Relaxed crystal structures

K3O(NO3) (R3m), relaxed in r2SCAN+rVV10:
{"group": "R3m", "cell": {"a": 7.775, "c": 7.832}, "sites": [["O", "3a", 0, 0, 0], ["K", "9b", 0.5, 0.5, 0.5004], ["N", "3a", 0, 0, 0.4654], ["O", "9b", 0.0935, 0.9065, 0.4649]]}

K4(SO4)Te (R3m), relaxed in r2SCAN+rVV10:
{"group": "R3m", "cell": {"a": 5.649, "c": 28.696}, "sites": [["S", "3a", 0, 0, 0], ["O", "3a", 0, 0, 0.0517], ["O", "9b", 0.1426, 0.8574, 0.9822], ["K", "3a", 0, 0, 0.1411], ["K", "3a", 0, 0, 0.3826], ["Te", "3a", 0, 0, 0.5084], ["K", "3a", 0, 0, 0.6297], ["K", "3a", 0, 0, 0.8899]]}

K4(SO4)Te (P3m1), relaxed in r2SCAN+rVV10:
{"group": "P3m1", "cell": {"a": 5.789, "c": 7.452}, "sites": [["S", "1a", 0, 0, 0], ["O", "1a", 0, 0, 0.196], ["O", "3d", 0.1395, 0.8605, 0.9304], ["K", "1a", 0, 0, 0.5441], ["K", "1b", "1/3", "2/3", 0.2065], ["K", "1b", "1/3", "2/3", 0.6943], ["K", "1c", "2/3", "1/3", -0.0461], ["Te", "1c", "2/3", "1/3", 0.4705]]}

K4WO4Te (P3m1), relaxed in r2SCAN+rVV10:
{"group": "P3m1", "cell": {"a": 6.047, "c": 7.766}, "sites": [["W", "1a", 0, 0, 0], ["O", "1a", 0, 0, 0.2252], ["O", "3d", 0.1602, 0.8398, 0.9216], ["K", "1a", 0, 0, 0.5438], ["K", "1b", "1/3", "2/3", 0.1922], ["K", "1b", "1/3", "2/3", 0.6778], ["K", "1c", "2/3", "1/3", 0.9118], ["Te", "1c", "2/3", "1/3", 0.4635]]}

K4WO4Te (Pm), relaxed in r2SCAN+rVV10:
{"group": "Pm", "cell": {"a": 5.765, "b": 7.956, "c": 6.032, "beta": 117.19}, "sites": [["K", "1a", 0, 0, 0], ["K", "1b", 0.2499, 0.5, 0.58], ["K", "2c", 0.6367, 0.2609, 0.2864], ["W", "1a", 0.3399, 0, 0.6216], ["O", "1a", 0.4562, 0, 0.9533], ["O", "1a", 0.6086, 0, 0.5516], ["O", "2c", 0.1448, 0.1779, 0.4763], ["Te", "1b", 0.912, 0.5, 0.9192]]}

K4WO4Te (Cm), relaxed in r2SCAN+rVV10:
{"group": "Cm", "cell": {"a": 9.915, "b": 6.056, "c": 10.621, "beta": 109.68}, "sites": [["W", "2a", 0, 0, 0], ["O", "2a", 0.1284, 0, 0.1662], ["O", "2a", 0.0864, 0, 0.8781], ["O", "4b", 0.8879, 0.2354, -0.0255], ["K", "2a", 0.3954, 0, 0.1661], ["K", "2a", 0.6226, 0, 0.8692], ["K", "2a", 0.184, 0, 0.4215], ["K", "2a", 0.9345, 0, 0.6248], ["Te", "2a", 0.5566, 0, 0.5194]]}

K4WO4Te (Cm), relaxed in r2SCAN+rVV10:
{"group": "Cm", "cell": {"a": 10.679, "b": 5.954, "c": 7.733, "beta": 92.64}, "sites": [["W", "2a", 0, 0, 0], ["O", "2a", 0.1665, 0, -0.0202], ["O", "2a", 0.9503, 0, 0.2137], ["O", "4b", -0.0635, 0.2429, 0.8947], ["K", "2a", -0.0229, 0, 0.5381], ["K", "2a", 0.3612, 0, 0.1979], ["K", "2a", 0.3071, 0, 0.6842], ["K", "2a", 0.6653, 0, 0.9256], ["Te", "2a", 0.6486, 0, 0.4711]]}
